Relaxed point defects in Tb8Cu3Te16 (P1)

Each is one defect in a periodic cell, named by the atoms that it adds and removes. Nearby atoms may have rearranged, and its site needn't be the most stable one. Unless it was free, the lattice is the bulk crystal's, which may come from another functional.

One Cu vacancy (Cu5Tb16Te32), relaxed in r2SCAN+rVV10:
53
Lattice="-0.0393 7.8567 9.5246 8.1436 -1.9057 9.5759 8.1562 9.7799 -0.0393" pbc="T T T"
Te 3.767 4.181 0.579
Te 6.585 8.908 2.659
Te 5.256 4.816 4.108
Te 2.487 2.009 4.351
Cu 6.059 7.291 4.599
Tb 8.115 3.991 4.742
Tb 9.081 8.961 4.655
Te 6.539 10.947 4.993
Te 3.731 8.143 5.441
Te 11.886 8.122 5.447
Te 7.831 6.751 6.405
Te 2.452 3.946 6.752
Tb 4.027 1.131 7.064
Tb 4.961 5.93 7.148
Te 6.555 12.867 7.409
Te 6.542 3.082 7.472
Te 9.36 9.99 7.697
Cu 7.058 0.867 8.695
Cu 7 10.655 8.668
Te 13.442 8.764 8.843
Te 5.259 8.759 8.855
Te 2.459 5.95 9.094
Te 10.629 5.976 9.113
Tb 9.1 12.858 9.447
Tb 9.106 3.121 9.546
Tb 8.127 7.88 9.515
Te 6.546 5.07 9.846
Te 6.55 14.814 9.801
Te 11.944 12.066 10.131
Te 7.865 0.875 11.223
Te 7.834 10.654 11.181
Te 2.47 7.887 11.51
Te 10.662 7.877 11.502
Tb 12.144 4.994 11.816
Tb 4.001 5.088 11.794
Tb 13.17 9.848 11.836
Tb 4.954 9.908 11.858
Te 6.531 7.042 12.227
Te 9.338 4.218 12.53
Te 9.317 13.976 12.46
Cu 11.062 12.088 12.623
Te 13.403 12.728 13.651
Te 10.609 9.885 13.893
Cu 6.042 5.437 14.184
Tb 9.043 6.97 14.172
Tb 8.135 2.054 14.273
Te 6.524 9.029 14.572
Te 7.799 4.804 15.963
Te 10.557 11.843 16.33
Tb 12.168 9.048 16.667
Tb 13.093 13.79 16.707
Te 9.341 8.052 17.225
Tb 8.113 5.953 19.068
